Relaxed point defects in AlTaO4 (C2/m)

Each is one defect in a periodic cell, named by the atoms that it adds and removes. Nearby atoms may have rearranged, and its site needn't be the most stable one. Unless it was free, the lattice is the bulk crystal's, which may come from another functional.

One interstitial Cu atom (Al4CuO16Ta4, net moment 1 μB), relaxed in r2SCAN with the lattice free:
25
Lattice="-6.0882 1.9018 -0.0767 1.9042 -3.7689 -6.1606 -1.8794 -3.7591 6.1624" pbc="T T T"
Ta 0.051 -3.771 -4.492
Al -2.42 -1.872 -4.199
O -2.057 -3.763 -4.005
O -4.254 -1.843 -3.947
O -0.142 -3.85 -2.321
O -2.29 -1.898 -2.246
Al -1.994 -3.781 -2.01
O -3.926 -3.759 -1.85
O -3.756 -0.013 -1.859
Ta -4.441 -1.845 -1.671
Cu -0.365 -1.899 -0.5
O -1.639 -3.612 -0.185
O -1.612 -0.132 -0.175
O -4.473 -1.925 0.145
O -4.425 -5.588 0.162
Ta -1.835 -3.744 1.663
O -2.322 -5.639 1.759
O -2.38 -1.871 1.801
Al -4.321 -1.887 1.949
O -3.915 -3.76 2.185
O -6.143 -1.914 2.209
O -2.006 -3.642 3.826
O -4.223 -1.861 3.958
Al -3.795 -3.727 4.157
Ta -6.326 -1.939 4.512

One interstitial C atom (Al12CO48Ta12), relaxed in r2SCAN with the lattice free:
73
Lattice="-4.1501 -5.6788 -6.201 4.0992 -5.66 6.2177 -7.9387 16.9629 6.1436" pbc="T T T"
O -2.226 -1.873 -2.302
O -6.073 1.869 -2.29
O -2.19 -5.655 -2.179
O -8.28 3.743 -2.246
Al -1.859 -7.547 -1.998
Al -1.831 -3.754 -1.992
O -3.834 0.02 -1.972
O -3.776 -3.751 -1.807
Ta -4.294 -1.866 -1.691
C -1.717 -0.086 -0.261
O -1.712 -7.618 -0.178
O -1.7 -3.748 -0.164
O -7.721 5.638 -0.219
O -4.383 -1.83 0.126
O -4.384 1.861 0.115
O -0.84 -0.869 0.179
Ta -1.843 -3.829 1.64
Ta -1.796 3.708 1.616
Ta -7.844 5.64 1.585
Ta -7.836 9.417 1.585
O -2.316 -5.711 1.829
Ta -1.746 -0.116 1.837
O -2.27 1.835 1.834
O -8.36 7.532 1.755
O -2.373 -1.948 1.933
Al -4.224 1.835 1.942
Al -10.252 11.33 1.916
Al -4.282 -1.902 1.962
Al -4.229 5.637 1.967
O -9.918 9.449 2.141
O -0.059 -7.594 2.245
O -0.054 -3.733 2.234
O -6.064 1.864 2.212
O -3.859 3.739 2.189
O -6.058 5.632 2.2
O -3.899 -0.031 2.251
O 0.054 0.118 2.382
O -7.995 5.678 3.829
O 1.882 -3.742 3.901
O -1.932 3.756 3.915
O -4.13 5.642 3.935
O -7.98 9.402 3.857
O -7.955 13.224 3.858
Al 2.219 -5.618 4.004
O -1.935 0.007 3.969
O -4.148 1.869 3.957
Al -3.796 -0.02 4.194
Al -3.758 3.751 4.176
Al -3.75 7.536 4.172
O -5.718 3.77 4.304
O -5.702 7.534 4.284
O -5.702 11.319 4.32
O 0.332 -1.861 4.351
Ta -0.185 -3.752 4.524
Ta -6.219 1.882 4.49
Ta -6.214 5.655 4.487
Ta -6.193 9.424 4.484
Ta -0.109 0.04 4.573
O -3.608 3.764 5.997
O -3.592 7.523 5.993
O -6.312 5.695 6.302
O -6.336 9.393 6.288
O -6.319 13.247 6.276
O -0.26 0.005 6.375
Ta -3.703 7.54 7.801
O -4.205 5.651 8.005
O -4.213 9.431 7.968
Al -6.178 9.39 8.096
Al -6.171 13.256 8.078
O -5.804 11.321 8.281
O 0.232 1.863 8.403
O -1.948 3.758 8.417
O -5.779 7.529 8.371

One interstitial H atom (Al12HO48Ta12, net moment 1 μB), relaxed in r2SCAN with the lattice free:
73
Lattice="-4.1108 -5.6844 -6.1773 4.1057 -5.6671 6.1648 -8.0304 -17.0241 6.138" pbc="T T T"
O -6.068 -13.242 -2.272
O -8.262 -15.131 -2.234
O -2.176 -9.472 -2.197
O -2.173 -5.673 -2.205
Al -1.804 -7.568 -1.982
Al -1.81 -3.791 -1.991
O -3.761 -11.351 -1.861
O -3.764 -7.574 -1.835
Ta -4.273 -9.46 -1.666
O -7.732 -17.026 -0.194
O -1.625 -11.687 -0.23
O -1.64 -7.536 -0.184
O -1.638 -3.735 -0.179
O -4.406 -13.229 0.129
O -4.426 -9.476 0.138
Ta -7.88 -20.807 1.608
Ta -7.877 -17.024 1.61
Ta -1.815 -15.13 1.629
Ta -1.819 -7.561 1.623
O -8.38 -18.914 1.791
O -2.327 -13.274 1.806
Ta -1.808 -11.338 1.775
O -2.341 -9.416 1.758
O -2.319 -5.663 1.815
Al -10.321 -22.703 1.941
Al -4.263 -17.018 1.964
Al -4.253 -13.244 1.95
Al -4.259 -9.442 1.952
O -9.955 -20.817 2.164
O -6.092 -17.018 2.225
O -3.904 -15.135 2.195
O -6.079 -13.236 2.222
O -3.888 -11.344 2.222
O -0.022 -7.569 2.247
O 0.005 -11.342 2.27
O -0.011 -3.763 2.257
O -8.013 -24.597 3.864
O -8.018 -20.803 3.869
O -8.024 -17.013 3.871
O -4.16 -17.019 3.943
O -1.956 -15.14 3.896
O -4.148 -13.236 3.944
O -1.933 -11.299 3.921
O 1.924 -7.564 3.918
Al 2.277 -5.656 4.108
Al -3.786 -18.909 4.16
Al -3.78 -15.129 4.165
Al -3.782 -11.338 4.176
O -5.738 -22.693 4.309
O -5.744 -18.907 4.3
O -5.735 -15.129 4.311
O 0.349 -9.443 4.332
Ta -6.229 -20.8 4.482
Ta -6.233 -17.017 4.493
Ta -6.221 -13.235 4.494
Ta -0.13 -11.339 4.534
Ta -0.169 -7.559 4.497
H 2.57 -6.97 5.897
O -3.637 -18.908 5.977
O -3.631 -15.126 5.981
O -6.378 -24.592 6.285
O -6.379 -20.785 6.287
O -6.382 -17.028 6.299
O -0.298 -11.339 6.33
Ta -3.765 -18.909 7.783
O -4.273 -20.8 7.96
O -4.264 -17.018 7.97
Al -6.235 -24.598 8.093
Al -6.226 -20.785 8.097
O -5.858 -22.685 8.32
O -5.846 -18.909 8.357
O -1.979 -15.118 8.395
O 0.203 -13.217 8.365

One interstitial Na atom (Al12NaO48Ta12), relaxed in r2SCAN with the lattice free:
73
Lattice="-4.0692 -5.6895 -6.1306 4.0692 -5.6895 6.1306 -8.0515 17.0685 6.1869" pbc="T T T"
O -2.14 -5.691 -2.164
O -2.151 -1.902 -2.159
O -6.02 1.906 -2.198
O -8.207 3.791 -2.143
Al -1.793 -7.596 -1.938
Al -1.793 -3.785 -1.938
O -3.731 -3.792 -1.788
O -3.738 -0.001 -1.786
Ta -4.22 -1.895 -1.592
O -1.609 -7.51 -0.116
O -1.609 -3.871 -0.116
O -1.646 -0.001 -0.13
O -7.726 5.688 -0.102
Na 0.005 -5.691 0.028
O -4.401 -1.9 0.212
O -4.401 1.898 0.212
Ta -1.856 -3.778 1.709
Ta -1.821 -0.001 1.677
Ta -1.856 3.776 1.709
Ta -7.888 5.688 1.706
Ta -7.891 9.484 1.704
O -2.297 -5.691 1.886
O -2.316 -1.891 1.862
O -2.316 1.889 1.862
O -8.379 7.587 1.9
Al -4.271 -1.888 2.016
Al -4.271 1.885 2.016
Al -4.272 5.688 2.021
Al -10.328 11.378 2.046
O -0.033 -7.551 2.261
O -0.033 -3.83 2.261
O -3.901 -0.001 2.251
O -0.024 -0.001 2.284
O -6.09 1.906 2.31
O -3.904 3.791 2.255
O -6.091 5.688 2.302
O -9.96 9.477 2.272
O -1.95 -0.001 3.94
O -1.951 3.781 3.933
O 1.918 -3.789 3.971
O -4.138 1.897 3.988
O -8.017 5.688 3.959
O -4.14 5.688 3.992
O -8.009 9.518 3.982
O -8.009 13.238 3.982
Al 2.286 -5.691 4.197
Al -3.769 -0.001 4.222
Al -3.77 3.802 4.227
Al -3.77 7.575 4.227
O 0.338 -1.9 4.343
O -5.726 3.798 4.381
O -5.726 7.578 4.381
O -5.745 11.378 4.357
Ta -0.151 -3.797 4.539
Ta -0.154 -0.001 4.537
Ta -6.186 1.911 4.534
Ta -6.186 9.466 4.534
Ta -6.221 5.688 4.566
O -3.641 3.79 6.031
O -3.641 7.587 6.031
O -0.316 -0.001 6.345
O -6.395 5.688 6.373
O -6.433 9.559 6.359
O -6.433 13.197 6.359
Ta -3.821 7.582 7.835
O -4.303 5.688 8.029
O -4.31 9.479 8.031
Al -6.249 9.472 8.181
Al -6.249 13.284 8.181
O 0.165 1.897 8.385
O -2.021 3.781 8.441
O -5.891 7.59 8.402
O -5.901 11.378 8.407

One interstitial Fe atom (Al12FeO48Ta12, net moment 2 μB), relaxed in r2SCAN with the lattice free:
73
Lattice="-4.1214 -5.6721 -6.1815 4.1214 -5.6721 6.1815 -8.0274 17.0164 6.1533" pbc="T T T"
O -6.045 1.906 -2.299
O -2.162 -5.693 -2.246
O -2.13 -1.891 -2.218
O -8.283 3.781 -2.238
Al -1.802 -3.861 -2.065
Al -1.795 -7.564 -2.005
O -3.737 -3.777 -1.85
O -3.737 -0.006 -1.85
Ta -4.261 -1.891 -1.671
O -1.615 -7.564 -0.201
O -1.627 -3.795 -0.24
O -1.627 0.012 -0.24
O -7.717 5.673 -0.215
Fe -1.403 -1.891 -0.116
O -4.491 -1.891 0.132
O -4.403 1.886 0.123
Ta -1.763 3.781 1.604
Ta -7.845 5.671 1.591
Ta -7.878 9.453 1.593
O -2.272 -5.676 1.744
Ta -1.755 -3.739 1.676
Ta -1.755 -0.044 1.676
O -2.272 1.893 1.744
O -8.366 7.558 1.774
Al -4.303 -1.891 1.95
O -2.445 -1.891 1.876
Al -4.212 1.885 1.935
Al -4.212 5.676 1.935
Al -10.318 11.335 1.908
O -9.948 9.453 2.146
O -3.88 0.014 2.192
O -6.059 1.897 2.205
O -3.847 3.781 2.178
O -6.059 5.665 2.205
O 0.029 -7.564 2.256
O 0.034 -3.84 2.292
O 0.034 0.057 2.292
O 1.959 -3.762 3.935
O -1.924 -0.017 3.882
O -4.127 1.892 3.931
O -1.92 3.781 3.888
O -7.996 5.681 3.855
O -4.127 5.669 3.931
O -8.009 9.453 3.861
O -7.996 13.225 3.855
Al 2.319 -5.594 4.116
Al -3.765 -0.003 4.149
Al -3.765 7.564 4.149
Al -3.748 3.781 4.15
O 0.369 -1.891 4.323
O -5.711 3.781 4.289
O -5.722 7.561 4.302
O -5.722 11.345 4.302
Ta -0.129 -3.783 4.503
Ta -0.129 0 4.503
Ta -6.203 1.891 4.474
Ta -6.203 5.67 4.474
Ta -6.222 9.453 4.488
O -3.609 3.781 5.971
O -3.596 7.56 5.967
O -0.281 0.003 6.304
O -6.359 5.672 6.281
O -6.356 9.453 6.294
O -6.359 13.234 6.281
Ta -3.723 7.563 7.772
O -4.244 5.675 7.955
O -4.236 9.453 7.957
Al -6.187 9.453 8.099
Al -6.196 13.243 8.09
O -5.815 7.561 8.339
O -5.815 11.345 8.339
O 0.241 1.875 8.373
O -1.978 3.781 8.411
